Relaxed structures: F-43m BeTe(100) on I-42d CaGeN2(001)

2 cells of BeTe(100) on 1 of CaGeN2(001), with [001] along [010]; the film is strained by −3.7% and −3.7% in the plane and +3.1% along its normal. The learned potential PET-MAD placed the film on the substrate, for up to three pairs of terminations. DFT then relaxed up to 6 Å on each side of the interface, with the rest of the substrate held and the rest of the film rigid, and the same atoms of each slab alone.

The interface (14 Be, 11 Ca, 11 Ge, 22 N and 14 Te atoms), relaxed in r2SCAN+rVV10:
72
Lattice="5.4352 0 0 0 5.4352 0 0 0 53.76" pbc="T T F"
N 0.778 1.96 7.043
Ca 2.791 2.735 7.428
Ge 0.262 0.447 7.716
N 1.355 4.582 8.428
N 4.088 0.88 8.519
Ca 0.104 2.784 9.364
Ge 2.734 5.411 9.387
N 3.634 4.009 10.206
N 1.813 1.285 10.343
Ca 5.413 0.003 11.167
Ge 2.728 2.687 11.161
N 1.351 3.634 12.01
N 4.066 1.784 12.083
Ca 2.718 0 12.927
Ge 0 2.718 12.927
N 0.928 1.359 13.81
N 4.507 4.076 13.81
Ge 0 0 14.694
Ca 2.718 2.718 14.694
N 4.076 0.928 15.577
N 1.359 4.507 15.577
Ge 2.718 0 16.461
Ca 0 2.718 16.461
N 1.789 1.359 17.344
N 3.646 4.076 17.344
Ca 0 0 18.227
Ge 2.718 2.718 18.227
N 4.076 1.789 19.111
N 1.359 3.646 19.111
Ca 2.718 0 19.994
Ge 0 2.718 19.994
N 0.932 1.391 20.895
N 4.521 4.078 20.904
Ge 0.038 0.009 21.756
Ca 2.803 2.655 21.859
N 1.479 4.511 22.469
N 4.191 0.857 22.821
Ca 0.115 2.834 23.371
Ge 2.711 5.337 23.551
N 1.81 1.369 24.302
N 3.661 3.883 24.338
Ca 5.114 0.348 25.136
Ge 2.787 2.555 25.377
N 3.775 1.577 26.659
Te 1.126 3.915 26.681
Be 4.781 2.457 27.641
Be 2.891 0.604 27.657
Te 1.055 1.401 29.123
Te 3.815 4.218 29.1
Be 2.398 2.851 30.527
Be 5.215 0.018 30.598
Te 3.805 1.45 31.965
Te 1.1 4.142 32.054
Be 2.451 0.079 33.455
Be 5.168 2.796 33.455
Te 1.092 1.437 34.91
Te 3.81 4.155 34.91
Be 5.168 0.079 36.364
Be 2.451 2.796 36.364
Te 3.81 1.437 37.818
Te 1.092 4.155 37.818
Be 2.451 0.079 39.273
Be 5.168 2.796 39.273
Te 1.092 1.437 40.727
Te 3.81 4.155 40.727
Be 5.188 0.1 42.177
Be 2.428 2.776 42.176
Te 3.807 1.438 43.641
Te 1.091 4.156 43.642
Be 4.797 3.164 44.954
Be 2.815 5.148 44.957
Te 3.797 4.147 46.743

The strained slab of F-43m BeTe(100) alone (14 Be and 14 Te atoms), relaxed in r2SCAN+rVV10:
28
Lattice="5.4352 0 0 0 5.4352 0 0 0 34.56" pbc="T T F"
Te 1.085 4.162 6.898
Be 0.087 3.155 8.674
Be 2.091 5.16 8.675
Te 1.091 1.441 10.009
Te 3.807 4.158 10.009
Be 5.149 0.1 11.477
Be 2.469 2.78 11.478
Te 3.81 1.439 12.932
Te 1.091 4.158 12.905
Be 2.451 0.081 14.364
Be 5.169 2.798 14.364
Te 1.092 1.439 15.818
Te 3.81 4.157 15.818
Be 5.169 0.081 17.273
Be 2.451 2.798 17.273
Te 3.81 1.439 18.727
Te 1.092 4.157 18.727
Be 2.451 0.081 20.181
Be 5.169 2.798 20.181
Te 1.092 1.439 21.636
Te 3.81 4.157 21.636
Be 5.188 0.102 23.085
Be 2.428 2.778 23.085
Te 3.807 1.44 24.55
Te 1.091 4.158 24.551
Be 4.797 3.166 25.862
Be 2.815 5.15 25.866
Te 3.797 4.149 27.651

The interface (14 Be, 11 Ca, 11 Ge, 22 N and 14 Te atoms), relaxed in r2SCAN+rVV10:
72
Lattice="5.4352 0 0 0 5.4352 0 0 0 51.84" pbc="T T F"
N 0.778 1.96 6.546
Ca 2.791 2.735 6.931
Ge 0.262 0.447 7.22
N 1.355 4.582 7.932
N 4.088 0.88 8.022
Ca 0.104 2.784 8.867
Ge 2.734 5.411 8.89
N 3.634 4.009 9.71
N 1.813 1.285 9.846
Ca 5.413 0.003 10.671
Ge 2.728 2.687 10.664
N 1.351 3.634 11.513
N 4.066 1.784 11.586
Ca 2.718 0 12.43
Ge 0 2.718 12.43
N 0.928 1.359 13.314
N 4.507 4.076 13.314
Ge 0 0 14.197
Ca 2.718 2.718 14.197
N 4.076 0.928 15.081
N 1.359 4.507 15.081
Ge 2.718 0 15.964
Ca 0 2.718 15.964
N 1.789 1.359 16.847
N 3.646 4.076 16.847
Ca 0 0 17.731
Ge 2.718 2.718 17.731
N 4.076 1.789 18.614
N 1.359 3.646 18.614
Ca 2.718 0 19.497
Ge 0 2.718 19.497
N 0.917 1.353 20.397
N 4.502 4.055 20.385
Ca 2.652 2.761 21.294
Ge 5.392 5.433 21.259
N 3.961 0.928 21.984
N 1.239 4.571 22.315
Ge 2.699 0.071 23.031
Ca 5.389 2.623 22.988
N 1.844 1.519 23.863
N 3.604 4.158 23.908
Ge 3.014 2.633 24.741
Ca 0.166 5.334 24.797
N 4.575 1.864 25.174
Be 4.381 1.66 26.698
Te 2.589 2.851 27.676
Te 0.06 5.4 27.859
Be 1.29 1.468 29.219
Be 3.959 4.2 29.204
Te 2.645 0.127 30.675
Te 5.336 2.824 30.65
Be 4.003 1.474 32.119
Be 1.265 4.192 32.099
Te 5.352 0.116 33.556
Te 2.634 2.833 33.556
Be 1.276 1.474 35.011
Be 3.993 4.192 35.011
Te 2.634 0.116 36.465
Te 5.352 2.833 36.465
Be 3.993 1.474 37.919
Be 1.276 4.192 37.919
Te 5.352 0.116 39.374
Te 2.634 2.833 39.374
Be 1.276 1.474 40.828
Be 3.993 4.192 40.828
Te 2.614 0.135 42.308
Te 5.361 2.823 42.262
Be 4.057 1.483 43.825
Be 1.266 4.126 43.824
Be 1.498 1.25 44.417
Te 2.76 2.908 45.293
Te 5.272 5.415 45.285

The strained slab of F-43m BeTe(100) alone (14 Be and 14 Te atoms), relaxed in r2SCAN+rVV10:
28
Lattice="5.4352 0 0 0 5.4352 0 0 0 30.72" pbc="T T F"
Te 2.488 2.905 6.541
Te 5.43 5.399 6.54
Be 3.717 1.193 7.28
Be 1.202 1.474 8.023
Be 3.998 4.114 8.024
Te 2.646 0.122 9.535
Te 5.341 2.817 9.568
Be 3.996 1.471 11.003
Be 1.263 4.174 10.996
Te 5.358 0.115 12.446
Te 2.64 2.833 12.446
Be 1.281 1.474 13.9
Be 3.999 4.192 13.9
Te 2.64 0.115 15.354
Te 5.358 2.833 15.354
Be 3.999 1.474 16.809
Be 1.281 4.192 16.809
Te 5.358 0.115 18.263
Te 2.64 2.833 18.263
Be 1.281 1.474 19.717
Be 3.999 4.192 19.717
Te 2.62 0.135 21.197
Te 5.367 2.823 21.151
Be 4.063 1.482 22.714
Be 1.272 4.126 22.713
Be 1.503 1.249 23.306
Te 2.766 2.908 24.182
Te 5.277 5.415 24.174
